Relaxed structures from a DFT study of these cases:
- a 2-atom Bi cluster on monolayer WSe2
- a single Bi adatom on monolayer WSe2
- a 3-atom Bi cluster on monolayer WSe2
- a 4-atom Bi cluster on monolayer WSe2
- a 5-atom Bi cluster on monolayer WSe2
- a 6-atom Bi cluster on monolayer WSe2

They can include metastable forms and reference structures, such as a clean host or a free molecule. Learned potentials proposed many of the starting structures, and made any amorphous part.

A slab (BiSe32W16, net moment 3 μB), relaxed in r2SCAN+rVV10:
49
Lattice="13.1976 0 0 6.5988 11.4295 0 0 0 21.8" pbc="T T F"
Se 8.249 0.948 2.002
Se 11.544 0.949 2.002
Se 1.646 0.954 1.995
Se 4.954 0.954 1.996
Se 3.3 3.811 1.998
Se 6.598 3.812 1.998
Se 9.898 3.814 2.001
Se 13.198 3.808 1.996
Se 4.951 6.667 2
Se 8.25 6.665 2.003
Se 11.545 6.669 2
Se 14.849 6.67 1.997
Se 6.6 9.524 2.001
Se 9.9 9.521 1.998
Se 13.196 9.523 2.003
Se 16.496 9.526 2.004
W 0.001 0 3.665
W 3.299 0.003 3.655
W 6.597 -0.001 3.667
W 9.898 0 3.671
W 1.65 2.857 3.662
W 4.949 2.857 3.663
W 8.248 2.857 3.662
W 11.548 2.858 3.663
W 3.299 5.716 3.663
W 6.598 5.714 3.666
W 9.899 5.715 3.67
W 13.2 5.713 3.658
W 4.95 8.572 3.666
W 8.25 8.572 3.666
W 11.547 8.572 3.669
W 14.846 8.572 3.668
Se 1.653 0.953 5.327
Se 4.944 0.952 5.328
Se 8.246 0.956 5.331
Se 11.551 0.955 5.331
Se 3.299 3.81 5.327
Se 6.599 3.807 5.329
Se 9.897 3.806 5.331
Se 13.198 3.81 5.327
Se 4.947 6.667 5.33
Se 8.247 6.668 5.332
Se 11.555 6.665 5.33
Se 14.846 6.664 5.329
Se 6.6 9.525 5.332
Se 9.897 9.533 5.327
Se 13.196 9.524 5.335
Se 16.497 9.521 5.332
Bi 9.969 7.67 8.5

A slab (BiSe32W16, net moment 3 μB), relaxed in r2SCAN+rVV10:
49
Lattice="13.1976 0 0 6.5988 11.4295 0 0 0 21.8" pbc="T T F"
Se 1.65 0.952 1.997
Se 4.949 0.951 1.997
Se 8.249 0.954 2.002
Se 11.546 0.95 1.997
Se 3.299 3.812 1.996
Se 6.601 3.812 2.001
Se 9.896 3.81 2
Se 13.198 3.813 1.997
Se 4.952 6.666 2.003
Se 8.247 6.664 2
Se 11.547 6.666 2.002
Se 14.847 6.667 2.002
Se 6.596 9.525 1.996
Se 9.9 9.526 1.996
Se 13.198 9.524 2.001
Se 16.497 9.524 2.002
W 0 0 3.662
W 3.3 0 3.663
W 6.598 0.001 3.665
W 9.899 0.001 3.667
W 1.65 2.858 3.661
W 4.947 2.856 3.659
W 8.249 2.858 3.669
W 11.55 2.856 3.659
W 3.3 5.714 3.666
W 6.6 5.714 3.671
W 9.897 5.714 3.668
W 13.197 5.714 3.667
W 4.95 8.572 3.667
W 8.249 8.575 3.658
W 11.547 8.572 3.665
W 14.847 8.572 3.667
Se 1.649 0.954 5.326
Se 4.948 0.953 5.329
Se 8.247 0.952 5.333
Se 11.55 0.954 5.329
Se 3.298 3.807 5.328
Se 6.594 3.806 5.331
Se 9.903 3.808 5.33
Se 13.198 3.806 5.329
Se 4.948 6.667 5.334
Se 8.25 6.674 5.33
Se 11.547 6.668 5.333
Se 14.848 6.667 5.332
Se 6.602 9.526 5.328
Se 9.896 9.525 5.328
Se 13.196 9.525 5.331
Se 16.497 9.524 5.332
Bi 8.249 4.763 8.487

A slab (BiSe32W16, net moment 3 μB), relaxed in PBEsol:
49
Lattice="13.0828 0 0 6.5414 11.33 0 0 0 21.6103" pbc="T T F"
Se 1.635 0.944 1.955
Se 4.908 0.943 1.956
Se 8.177 0.947 1.963
Se 11.446 0.943 1.956
Se 3.271 3.779 1.956
Se 6.544 3.778 1.962
Se 9.81 3.778 1.962
Se 13.083 3.778 1.956
Se 4.909 6.608 1.963
Se 8.177 6.606 1.962
Se 11.445 6.608 1.963
Se 14.718 6.609 1.962
Se 6.54 9.441 1.956
Se 9.814 9.441 1.956
Se 13.083 9.442 1.962
Se 16.353 9.441 1.962
W 0 0 3.628
W 3.271 0 3.628
W 6.54 0.001 3.634
W 9.813 0.001 3.634
W 1.635 2.832 3.628
W 4.903 2.83 3.627
W 8.177 2.835 3.639
W 11.451 2.83 3.627
W 3.272 5.663 3.634
W 6.543 5.664 3.639
W 9.81 5.664 3.639
W 13.082 5.663 3.634
W 4.908 8.498 3.634
W 8.177 8.501 3.627
W 11.446 8.498 3.633
W 14.718 8.498 3.635
Se 1.635 0.944 5.3
Se 4.902 0.944 5.304
Se 8.177 0.943 5.309
Se 11.451 0.944 5.304
Se 3.269 3.774 5.304
Se 6.54 3.776 5.312
Se 9.813 3.776 5.312
Se 13.084 3.774 5.304
Se 4.905 6.609 5.309
Se 8.177 6.611 5.312
Se 11.448 6.61 5.309
Se 14.718 6.608 5.306
Se 6.543 9.445 5.304
Se 9.81 9.445 5.304
Se 13.082 9.442 5.306
Se 16.355 9.442 5.306
Bi 8.177 4.721 8.148

A slab (BiSe32W16, net moment 3 μB), relaxed in rev-vdW-DF2:
49
Lattice="13.2181 0 0 6.609 11.4472 0 0 0 21.8338" pbc="T T F"
Se 1.651 0.955 1.987
Se 4.959 0.953 1.987
Se 8.26 0.955 1.991
Se 11.566 0.954 1.987
Se 3.303 3.816 1.988
Se 6.609 3.814 1.988
Se 9.914 3.817 1.99
Se 13.22 3.815 1.987
Se 4.956 6.678 1.99
Se 8.264 6.679 1.99
Se 11.563 6.678 1.992
Se 14.871 6.679 1.991
Se 6.609 9.539 1.988
Se 9.914 9.537 1.988
Se 13.218 9.54 1.993
Se 16.521 9.539 1.991
W 0 0 3.668
W 3.305 0 3.666
W 6.609 0.001 3.673
W 9.914 0.001 3.67
W 1.652 2.862 3.67
W 4.954 2.86 3.667
W 8.261 2.863 3.672
W 11.569 2.86 3.667
W 3.305 5.723 3.671
W 6.61 5.723 3.669
W 9.912 5.723 3.674
W 13.218 5.723 3.669
W 4.957 8.585 3.671
W 8.261 8.589 3.669
W 11.565 8.585 3.673
W 14.87 8.585 3.673
Se 1.653 0.952 5.348
Se 4.953 0.954 5.351
Se 8.263 0.955 5.355
Se 11.567 0.953 5.351
Se 3.304 3.815 5.352
Se 6.607 3.817 5.35
Se 9.916 3.813 5.352
Se 13.218 3.816 5.351
Se 4.959 6.677 5.353
Se 8.259 6.678 5.351
Se 11.567 6.676 5.355
Se 14.869 6.676 5.352
Se 6.608 9.541 5.351
Se 9.913 9.543 5.351
Se 13.218 9.54 5.354
Se 16.524 9.541 5.352
Bi 8.261 4.769 8.384

A slab (Bi2Se32W16), relaxed in r2SCAN+rVV10:
50
Lattice="13.1976 0 0 6.5988 11.4295 0 0 0 21.8" pbc="T T F"
Se 1.65 0.954 1.998
Se 4.95 0.953 2
Se 8.249 0.953 2.001
Se 11.546 0.953 1.999
Se 3.299 3.809 1.998
Se 6.599 3.813 2.003
Se 9.898 3.809 1.998
Se 13.197 3.811 1.999
Se 4.952 6.666 2.002
Se 8.246 6.666 2
Se 11.548 6.667 1.998
Se 14.847 6.667 2
Se 6.598 9.523 1.999
Se 9.899 9.524 1.998
Se 13.198 9.525 2.002
Se 16.497 9.524 2
W 0 0.001 3.661
W 3.299 0 3.663
W 6.599 0.001 3.667
W 9.899 -0.001 3.666
W 1.649 2.857 3.664
W 4.945 2.857 3.664
W 8.252 2.858 3.665
W 11.548 2.857 3.664
W 3.299 5.713 3.663
W 6.599 5.718 3.673
W 9.9 5.713 3.661
W 13.197 5.715 3.665
W 4.949 8.572 3.665
W 8.25 8.573 3.662
W 11.547 8.572 3.665
W 14.848 8.572 3.666
Se 1.649 0.951 5.328
Se 4.947 0.952 5.33
Se 8.249 0.953 5.331
Se 11.55 0.953 5.329
Se 3.297 3.809 5.331
Se 6.599 3.806 5.326
Se 9.9 3.81 5.332
Se 13.197 3.809 5.329
Se 4.943 6.67 5.332
Se 8.256 6.671 5.327
Se 11.547 6.666 5.33
Se 14.848 6.665 5.33
Se 6.6 9.526 5.33
Se 9.898 9.526 5.33
Se 13.197 9.524 5.33
Se 16.498 9.524 5.332
Bi 6.695 6.98 8.742
Bi 6.723 4.312 8.939

A slab (Bi2Se32W16), relaxed in r2SCAN+rVV10:
50
Lattice="13.1976 0 0 6.5988 11.4295 0 0 0 21.8" pbc="T T F"
Se 1.65 0.956 2.004
Se 4.949 0.951 2.001
Se 8.247 0.952 1.998
Se 11.547 0.951 1.995
Se 3.298 3.809 2.001
Se 6.599 3.81 1.998
Se 9.898 3.81 1.998
Se 13.201 3.808 2.002
Se 4.949 6.667 1.999
Se 8.249 6.668 2.001
Se 11.549 6.668 2
Se 14.847 6.667 2
Se 6.599 9.525 2
Se 9.899 9.526 2.001
Se 13.197 9.524 2.001
Se 16.496 9.523 1.999
W 3.3 0.001 3.666
W 6.599 0 3.665
W 13.194 0.001 3.662
W 1.653 2.858 3.674
W 4.95 2.857 3.663
W 8.248 2.857 3.663
W 11.545 2.853 3.659
W 3.3 5.715 3.663
W 6.599 5.714 3.665
W 9.899 5.714 3.665
W 13.198 5.716 3.665
W 4.948 8.572 3.664
W 8.249 8.573 3.666
W 11.548 8.572 3.666
W 14.847 8.572 3.665
W 16.495 11.428 3.662
Se 1.647 0.948 5.331
Se 4.95 0.954 5.332
Se 8.249 0.952 5.328
Se 11.545 0.951 5.329
Se 3.307 3.813 5.332
Se 6.599 3.809 5.329
Se 9.899 3.808 5.328
Se 13.191 3.811 5.324
Se 4.949 6.668 5.329
Se 8.249 6.667 5.329
Se 11.548 6.667 5.331
Se 14.848 6.668 5.332
Se 6.598 9.526 5.329
Se 9.899 9.524 5.331
Se 13.198 9.525 5.33
Se 16.497 9.525 5.329
Bi 2.39 1.898 8.85
Bi 14.141 4.146 8.76

A slab (Bi2Se32W16), relaxed in r2SCAN+rVV10:
50
Lattice="13.1976 0 0 6.5988 11.4295 0 0 0 21.8" pbc="T T F"
Se 1.65 0.955 2.002
Se 4.95 0.952 1.997
Se 8.249 0.953 2
Se 11.548 0.953 2
Se 3.297 3.808 2.003
Se 6.599 3.81 2.001
Se 9.898 3.809 2
Se 13.2 3.808 2.001
Se 4.949 6.667 2.001
Se 8.247 6.667 2.001
Se 11.547 6.667 1.997
Se 14.847 6.668 1.997
Se 6.599 9.525 2
Se 9.898 9.524 1.998
Se 13.198 9.525 1.998
Se 16.497 9.525 2
W 6.6 0 3.664
W 9.898 0 3.664
W 1.648 2.857 3.673
W 4.951 2.854 3.664
W 8.249 2.857 3.666
W 11.546 2.857 3.665
W 6.598 5.714 3.667
W 9.899 5.715 3.664
W 13.198 5.718 3.661
W 16.495 5.718 3.664
W 4.949 8.572 3.666
W 8.249 8.573 3.664
W 11.548 8.572 3.662
W 14.847 8.572 3.664
W 6.597 11.428 3.665
W 9.902 11.428 3.661
Se 1.651 0.944 5.328
Se 4.951 0.951 5.331
Se 8.248 0.951 5.33
Se 11.547 0.952 5.332
Se 3.304 3.812 5.328
Se 6.598 3.808 5.332
Se 9.898 3.811 5.332
Se 13.192 3.816 5.328
Se 4.947 6.668 5.332
Se 8.249 6.668 5.329
Se 11.549 6.669 5.329
Se 14.846 6.669 5.331
Se 6.599 9.524 5.331
Se 9.9 9.525 5.328
Se 13.198 9.524 5.328
Se 16.496 9.525 5.329
Bi 13.69 2.162 8.632
Bi 2.749 3.546 9.005

A slab (Bi2Se32W16), relaxed in r2SCAN+rVV10:
50
Lattice="13.1976 0 0 6.5988 11.4295 0 0 0 21.8" pbc="T T F"
Se 1.65 0.951 1.999
Se 4.949 0.951 2
Se 8.248 0.954 2.001
Se 11.548 0.951 1.999
Se 3.299 3.814 2.001
Se 6.601 3.808 1.998
Se 9.896 3.81 2.001
Se 13.197 3.809 1.998
Se 4.945 6.666 2.001
Se 8.251 6.668 1.999
Se 11.546 6.666 1.998
Se 14.851 6.666 2.002
Se 6.599 9.525 2
Se 9.897 9.525 2
Se 13.199 9.525 2
Se 16.496 9.525 1.999
W 0 0 3.665
W 3.3 0 3.666
W 6.599 0.001 3.666
W 9.898 0 3.665
W 1.649 2.857 3.662
W 4.951 2.858 3.662
W 8.249 2.857 3.667
W 11.548 2.857 3.664
W 3.3 5.715 3.673
W 6.601 5.713 3.66
W 9.899 5.714 3.666
W 13.196 5.713 3.662
W 8.248 8.572 3.665
W 11.549 8.572 3.663
W 14.848 8.574 3.665
W 18.146 8.575 3.663
Se 1.649 0.953 5.33
Se 4.949 0.954 5.329
Se 8.249 0.951 5.331
Se 11.547 0.953 5.33
Se 3.299 3.802 5.329
Se 6.597 3.811 5.331
Se 9.9 3.809 5.331
Se 13.197 3.809 5.329
Se 4.957 6.671 5.328
Se 8.247 6.666 5.33
Se 11.548 6.668 5.329
Se 14.84 6.67 5.33
Se 6.598 9.525 5.33
Se 9.899 9.523 5.329
Se 13.196 9.524 5.33
Se 16.498 9.525 5.332
Bi 3.397 5.884 8.609
Bi 3.96 6.84 11.037

A slab (Bi2Se32W16), relaxed in PBEsol:
50
Lattice="13.0828 0 0 6.5414 11.33 0 0 0 21.6103" pbc="T T F"
Se 4.906 0.945 1.957
Se 8.177 0.945 1.956
Se 11.449 0.945 1.961
Se 1.635 0.951 1.966
Se 3.264 3.773 1.968
Se 6.54 3.776 1.96
Se 9.814 3.776 1.959
Se 13.088 3.773 1.966
Se 4.904 6.608 1.96
Se 8.176 6.609 1.959
Se 11.448 6.608 1.957
Se 14.718 6.609 1.958
Se 6.542 9.443 1.959
Se 9.811 9.443 1.957
Se 13.083 9.442 1.956
Se 16.354 9.442 1.957
W -0.001 -0.001 3.634
W 3.274 -0.001 3.631
W 6.543 -0.001 3.629
W 9.811 -0.001 3.63
W 4.907 2.828 3.633
W 8.178 2.832 3.631
W 11.446 2.833 3.634
W 6.541 5.665 3.632
W 9.813 5.665 3.631
W 13.084 5.668 3.631
W 16.351 5.668 3.633
W 4.906 8.498 3.631
W 8.177 8.498 3.631
W 11.448 8.498 3.629
W 14.718 8.499 3.629
W 14.716 2.832 3.652
Se 1.636 0.933 5.312
Se 4.91 0.941 5.307
Se 8.177 0.943 5.303
Se 11.445 0.943 5.308
Se 3.278 3.781 5.311
Se 6.543 3.776 5.304
Se 9.81 3.777 5.306
Se 13.073 3.782 5.312
Se 4.906 6.611 5.305
Se 8.177 6.609 5.303
Se 11.447 6.611 5.304
Se 14.717 6.614 5.307
Se 6.541 9.44 5.306
Se 9.814 9.441 5.303
Se 13.084 9.442 5.302
Se 16.352 9.442 5.303
Bi 13.602 2.156 8.523
Bi 2.754 3.523 8.896

A slab (Bi2Se32W16), relaxed in rev-vdW-DF2:
50
Lattice="13.2181 0 0 6.609 11.4472 0 0 0 21.8338" pbc="T T F"
Se 1.652 0.958 1.992
Se 4.958 0.953 1.986
Se 8.262 0.954 1.987
Se 11.566 0.954 1.99
Se 3.3 3.813 1.994
Se 6.609 3.815 1.99
Se 9.914 3.815 1.989
Se 13.221 3.814 1.992
Se 4.956 6.677 1.99
Se 8.261 6.677 1.991
Se 11.565 6.677 1.988
Se 14.87 6.678 1.987
Se 6.609 9.54 1.989
Se 9.913 9.539 1.988
Se 13.218 9.539 1.987
Se 16.523 9.539 1.987
W -0.001 -0.001 3.67
W 3.308 -0.001 3.667
W 6.61 -0.001 3.668
W 9.912 -0.001 3.668
W 4.958 2.858 3.669
W 8.262 2.861 3.67
W 11.565 2.862 3.67
W 14.868 2.861 3.682
W 6.608 5.723 3.672
W 9.915 5.723 3.671
W 13.219 5.726 3.667
W 16.52 5.726 3.669
W 4.957 8.586 3.67
W 8.261 8.586 3.671
W 11.566 8.585 3.669
W 14.87 8.587 3.668
Se 13.219 9.54 5.35
Se 1.653 0.945 5.354
Se 4.96 0.952 5.353
Se 8.261 0.953 5.351
Se 11.564 0.953 5.352
Se 3.31 3.819 5.351
Se 6.609 3.814 5.352
Se 9.913 3.816 5.353
Se 13.21 3.821 5.354
Se 4.956 6.678 5.352
Se 8.262 6.678 5.351
Se 11.567 6.679 5.351
Se 14.87 6.681 5.353
Se 6.609 9.539 5.353
Se 9.915 9.54 5.351
Se 16.521 9.54 5.351
Bi 13.741 2.187 8.655
Bi 2.78 3.568 8.998

A slab (Bi2Se32W16), relaxed in PBEsol:
50
Lattice="13.0828 0 0 6.5414 11.33 0 0 0 21.6103" pbc="T T F"
Se 1.635 0.947 1.958
Se 4.907 0.947 1.959
Se 8.178 0.942 1.957
Se 11.447 0.945 1.958
Se 3.272 3.777 1.963
Se 6.538 3.78 1.961
Se 9.814 3.776 1.956
Se 13.084 3.777 1.96
Se 4.908 6.609 1.965
Se 8.172 6.607 1.96
Se 11.45 6.61 1.959
Se 14.719 6.609 1.963
Se 6.538 9.44 1.96
Se 9.814 9.44 1.959
Se 13.083 9.44 1.96
Se 16.355 9.44 1.961
W 0 0 3.63
W 3.271 0.001 3.629
W 6.542 0 3.63
W 9.812 0 3.632
W 1.634 2.833 3.634
W 4.907 2.832 3.635
W 8.177 2.832 3.627
W 11.447 2.832 3.632
W 3.271 5.665 3.637
W 6.542 5.663 3.638
W 9.812 5.665 3.628
W 13.082 5.664 3.634
W 8.176 8.497 3.631
W 11.448 8.497 3.634
W 14.719 8.499 3.633
W 17.988 8.499 3.637
Se 1.635 0.942 5.304
Se 4.906 0.941 5.304
Se 8.176 0.946 5.303
Se 11.448 0.944 5.304
Se 3.271 3.775 5.309
Se 6.547 3.772 5.308
Se 9.81 3.777 5.302
Se 13.08 3.775 5.307
Se 4.905 6.61 5.31
Se 8.182 6.611 5.305
Se 11.444 6.608 5.305
Se 14.717 6.611 5.308
Se 6.544 9.444 5.305
Se 9.811 9.443 5.303
Se 13.083 9.444 5.305
Se 16.352 9.445 5.309
Bi 16.452 5.846 8.446
Bi 3.935 6.811 10.837

A slab (Bi2Se32W16), relaxed in rev-vdW-DF2:
50
Lattice="13.2181 0 0 6.609 11.4472 0 0 0 21.8338" pbc="T T F"
Se 1.652 0.954 1.988
Se 4.957 0.954 1.989
Se 8.262 0.953 1.989
Se 11.566 0.954 1.99
Se 3.305 3.816 1.99
Se 6.609 3.817 1.989
Se 9.915 3.816 1.989
Se 13.217 3.815 1.988
Se 4.957 6.678 1.992
Se 8.26 6.677 1.989
Se 11.566 6.678 1.989
Se 14.871 6.677 1.99
Se 6.608 9.539 1.99
Se 9.914 9.538 1.99
Se 13.218 9.539 1.989
Se 16.523 9.54 1.989
W 0 0 3.67
W 3.304 0.001 3.67
W 6.609 0 3.67
W 9.914 0 3.671
W 4.959 2.861 3.67
W 8.262 2.861 3.669
W 11.565 2.862 3.671
W 14.868 2.861 3.669
W 3.304 5.723 3.673
W 6.611 5.722 3.671
W 9.913 5.723 3.669
W 13.217 5.722 3.669
W 8.261 8.585 3.671
W 11.566 8.585 3.671
W 14.871 8.588 3.67
W 18.174 8.588 3.671
Se 3.304 3.811 5.35
Se 14.867 6.68 5.35
Se 1.652 0.954 5.351
Se 4.957 0.953 5.351
Se 8.261 0.955 5.351
Se 11.566 0.954 5.352
Se 6.611 3.813 5.353
Se 9.913 3.816 5.351
Se 13.217 3.815 5.352
Se 4.96 6.679 5.35
Se 8.263 6.678 5.352
Se 11.565 6.676 5.352
Se 6.609 9.54 5.353
Se 9.913 9.54 5.351
Se 13.219 9.54 5.352
Se 16.522 9.541 5.354
Bi 16.629 5.912 8.577
Bi 4.005 6.93 10.964

A slab (Bi3Se32W16, net moment 1 μB), relaxed in r2SCAN+rVV10:
51
Lattice="13.1976 0 0 6.5988 11.4295 0 0 0 21.8" pbc="T T F"
Se 1.646 0.952 1.995
Se 4.951 0.955 2.001
Se 8.25 0.951 1.99
Se 11.549 0.954 1.997
Se 3.299 3.812 1.998
Se 6.598 3.811 1.998
Se 9.899 3.813 1.999
Se 13.195 3.812 2.001
Se 4.948 6.667 2
Se 8.25 6.667 2.002
Se 11.547 6.667 2.006
Se 14.847 6.667 2.004
Se 6.598 9.522 2.001
Se 9.898 9.521 2
Se 13.198 9.523 2.002
Se 16.498 9.52 1.999
W -0.001 0 3.663
W 6.607 0.001 3.661
W 9.9 -0.001 3.658
W 1.649 2.856 3.659
W 4.946 2.863 3.667
W 8.251 2.852 3.657
W 11.546 2.857 3.665
W 3.3 5.713 3.667
W 6.599 5.718 3.663
W 9.896 5.714 3.669
W 13.198 5.714 3.669
W 4.949 8.572 3.666
W 8.249 8.572 3.667
W 11.548 8.575 3.669
W 14.848 8.572 3.668
W 9.891 11.428 3.658
Se 4.948 0.948 5.317
Se 1.649 0.952 5.329
Se 8.255 0.953 5.327
Se 11.546 0.951 5.329
Se 3.294 3.809 5.331
Se 6.604 3.812 5.325
Se 9.893 3.805 5.332
Se 13.198 3.806 5.33
Se 4.951 6.665 5.334
Se 8.247 6.668 5.334
Se 11.547 6.668 5.333
Se 14.85 6.667 5.334
Se 6.599 9.526 5.33
Se 9.897 9.529 5.333
Se 13.199 9.529 5.334
Se 16.498 9.528 5.33
Bi 4.998 1.463 8.727
Bi 5.066 4.326 8.654
Bi 7.593 2.717 8.768

A slab (Bi3Se32W16, net moment 1 μB), relaxed in r2SCAN+rVV10:
51
Lattice="13.1976 0 0 6.5988 11.4295 0 0 0 21.8" pbc="T T F"
Se 1.648 0.952 2.001
Se 4.947 0.953 1.996
Se 8.25 0.954 1.999
Se 11.549 0.952 2.004
Se 3.297 3.811 1.999
Se 6.598 3.811 1.997
Se 9.899 3.811 1.997
Se 13.197 3.808 1.998
Se 4.949 6.668 2.001
Se 8.249 6.667 1.998
Se 11.549 6.669 1.996
Se 14.85 6.668 1.998
Se 6.598 9.523 2.005
Se 9.898 9.522 2.003
Se 13.198 9.524 1.999
Se 16.498 9.523 2.004
W 0.001 -0.001 3.669
W 3.301 0.003 3.663
W 6.597 0.004 3.659
W 9.897 0.001 3.666
W 1.648 2.857 3.665
W 4.947 2.857 3.661
W 8.248 2.86 3.662
W 11.548 2.86 3.666
W 3.301 5.715 3.665
W 6.599 5.714 3.663
W 9.897 5.713 3.661
W 13.202 5.712 3.66
W 4.949 8.571 3.67
W 8.248 8.569 3.668
W 11.552 8.574 3.666
W 14.845 8.571 3.666
Se 1.651 0.953 5.331
Se 4.949 0.953 5.33
Se 8.246 0.955 5.328
Se 11.546 0.954 5.332
Se 3.3 3.808 5.329
Se 6.595 3.807 5.326
Se 9.897 3.813 5.331
Se 13.198 3.811 5.333
Se 4.95 6.664 5.332
Se 8.248 6.663 5.332
Se 11.555 6.662 5.319
Se 14.847 6.665 5.332
Se 6.6 9.523 5.335
Se 9.897 9.526 5.331
Se 13.199 9.53 5.33
Se 16.495 9.525 5.333
Bi 12.932 7.829 8.612
Bi 10.812 5.693 8.716
Bi 10.163 8.486 8.95

A slab (Bi3Se32W16, net moment 1 μB), relaxed in r2SCAN+rVV10:
51
Lattice="13.1976 0 0 6.5988 11.4295 0 0 0 21.8" pbc="T T F"
Se 1.649 0.954 1.998
Se 4.949 0.953 1.996
Se 8.25 0.955 2.002
Se 11.548 0.954 1.999
Se 3.299 3.81 2
Se 6.601 3.81 1.999
Se 9.896 3.809 2.004
Se 13.197 3.81 2.003
Se 4.948 6.667 2
Se 8.249 6.667 2
Se 11.547 6.666 2.002
Se 14.847 6.666 2.002
Se 6.598 9.524 1.999
Se 9.897 9.523 1.998
Se 13.197 9.524 1.999
Se 16.498 9.524 1.999
W 0.001 0.001 3.663
W 3.298 -0.001 3.66
W 6.598 -0.001 3.662
W 1.651 2.857 3.666
W 4.95 2.858 3.663
W 8.247 2.858 3.671
W 11.548 2.857 3.666
W 3.3 5.714 3.666
W 6.599 5.717 3.663
W 9.898 5.716 3.667
W 13.197 5.715 3.667
W 4.949 8.572 3.665
W 8.249 8.573 3.664
W 11.548 8.573 3.664
W 14.847 8.573 3.664
W 16.5 11.428 3.663
Se 8.25 0.946 5.326
Se 1.651 0.951 5.33
Se 4.945 0.951 5.321
Se 11.549 0.951 5.33
Se 3.302 3.808 5.333
Se 6.594 3.814 5.33
Se 9.899 3.811 5.333
Se 13.198 3.809 5.331
Se 4.949 6.667 5.33
Se 8.247 6.669 5.33
Se 11.548 6.669 5.331
Se 14.848 6.668 5.33
Se 6.599 9.526 5.329
Se 9.898 9.526 5.329
Se 13.197 9.525 5.331
Se 16.497 9.523 5.33
Bi 7.911 2.512 8.672
Bi 5.26 1.464 8.947
Bi 7.053 1.941 11.346

A slab (Bi3Se32W16, net moment 1 μB), relaxed in PBEsol:
51
Lattice="13.0828 0 0 6.5414 11.33 0 0 0 21.6103" pbc="T T F"
Se 1.636 0.945 1.955
Se 8.176 0.942 1.951
Se 11.448 0.945 1.954
Se 4.909 0.951 1.974
Se 3.276 3.775 1.963
Se 6.535 3.774 1.964
Se 9.81 3.777 1.956
Se 13.082 3.778 1.958
Se 4.905 6.606 1.959
Se 8.177 6.609 1.957
Se 11.447 6.61 1.962
Se 14.72 6.608 1.961
Se 6.541 9.44 1.956
Se 9.813 9.443 1.959
Se 13.083 9.445 1.963
Se 16.353 9.439 1.956
W -0.001 -0.001 3.628
W 6.554 0.003 3.637
W 9.813 0 3.626
W 1.633 2.831 3.628
W 8.18 2.824 3.625
W 11.445 2.831 3.629
W 3.272 5.663 3.636
W 6.542 5.669 3.63
W 9.809 5.664 3.632
W 13.083 5.664 3.633
W 4.906 8.497 3.629
W 8.177 8.498 3.631
W 11.447 8.5 3.635
W 14.72 8.498 3.633
W 9.803 11.328 3.632
W 4.902 2.841 3.651
Se 1.628 0.943 5.307
Se 4.904 0.934 5.305
Se 8.188 0.949 5.312
Se 11.447 0.942 5.3
Se 3.26 3.783 5.317
Se 6.555 3.783 5.312
Se 9.807 3.772 5.306
Se 13.08 3.774 5.303
Se 4.909 6.609 5.312
Se 8.177 6.612 5.306
Se 11.447 6.607 5.304
Se 14.718 6.61 5.307
Se 6.54 9.442 5.302
Se 9.809 9.44 5.307
Se 13.086 9.441 5.308
Se 16.357 9.444 5.303
Bi 4.898 4.369 8.427
Bi 4.799 1.525 8.565
Bi 7.399 2.762 8.565

A slab (Bi3Se32W16, net moment 1 μB), relaxed in rev-vdW-DF2:
51
Lattice="13.2181 0 0 6.609 11.4472 0 0 0 21.8338" pbc="T T F"
Se 1.651 0.955 1.987
Se 4.958 0.959 2.001
Se 8.262 0.951 1.978
Se 11.567 0.954 1.985
Se 3.307 3.815 1.991
Se 6.605 3.814 1.988
Se 9.914 3.817 1.984
Se 13.218 3.817 1.989
Se 4.954 6.676 1.988
Se 8.262 6.678 1.986
Se 11.566 6.679 1.993
Se 14.871 6.677 1.992
Se 6.609 9.539 1.988
Se 9.914 9.539 1.99
Se 13.218 9.54 1.993
Se 16.521 9.537 1.987
W -0.001 -0.001 3.668
W 6.621 0.001 3.672
W 9.915 0 3.664
W 1.651 2.861 3.668
W 4.954 2.87 3.683
W 8.266 2.854 3.66
W 11.564 2.861 3.668
W 3.305 5.722 3.674
W 6.609 5.728 3.666
W 9.91 5.722 3.67
W 13.218 5.723 3.673
W 4.956 8.585 3.667
W 8.261 8.584 3.67
W 11.565 8.587 3.674
W 14.872 8.585 3.672
W 9.905 11.445 3.67
Se 4.956 0.947 5.344
Se 11.565 0.953 5.349
Se 6.623 3.823 5.35
Se 6.607 9.539 5.35
Se 1.647 0.954 5.354
Se 8.271 0.958 5.354
Se 3.298 3.82 5.36
Se 9.908 3.812 5.352
Se 13.216 3.813 5.352
Se 4.96 6.678 5.355
Se 8.26 6.678 5.354
Se 11.563 6.675 5.352
Se 14.87 6.678 5.356
Se 9.91 9.537 5.354
Se 13.221 9.54 5.355
Se 16.525 9.542 5.351
Bi 4.944 4.396 8.58
Bi 4.865 1.524 8.703
Bi 7.484 2.771 8.698

A slab (Bi3Se32W16, net moment 1 μB), relaxed in PBEsol:
51
Lattice="13.0828 0 0 6.5414 11.33 0 0 0 21.6103" pbc="T T F"
Se 1.635 0.946 1.958
Se 4.908 0.944 1.96
Se 8.175 0.946 1.965
Se 11.447 0.945 1.959
Se 3.272 3.776 1.96
Se 6.543 3.774 1.961
Se 9.809 3.775 1.964
Se 13.083 3.777 1.961
Se 4.904 6.609 1.957
Se 8.178 6.609 1.957
Se 11.448 6.609 1.961
Se 14.718 6.609 1.961
Se 6.542 9.442 1.957
Se 9.813 9.441 1.957
Se 13.083 9.444 1.962
Se 16.352 9.442 1.958
W 0 0 3.63
W 6.54 0 3.637
W 9.815 -0.001 3.631
W 1.637 2.832 3.633
W 4.906 2.832 3.634
W 8.175 2.833 3.64
W 11.448 2.831 3.633
W 3.271 5.664 3.633
W 6.542 5.668 3.628
W 9.812 5.666 3.633
W 13.083 5.665 3.634
W 4.906 8.498 3.63
W 8.177 8.497 3.63
W 11.447 8.498 3.633
W 14.718 8.498 3.633
W 9.81 11.329 3.629
Se 1.635 0.943 5.305
Se 4.9 0.942 5.305
Se 8.18 0.939 5.309
Se 11.45 0.942 5.306
Se 3.271 3.776 5.309
Se 6.537 3.785 5.307
Se 9.814 3.779 5.308
Se 13.084 3.776 5.306
Se 4.907 6.611 5.303
Se 8.175 6.61 5.305
Se 11.447 6.61 5.306
Se 14.719 6.609 5.306
Se 6.541 9.441 5.303
Se 9.811 9.442 5.305
Se 13.082 9.44 5.309
Se 16.355 9.441 5.305
Bi 7.882 2.599 8.503
Bi 5.243 1.541 8.793
Bi 7.07 1.968 11.155
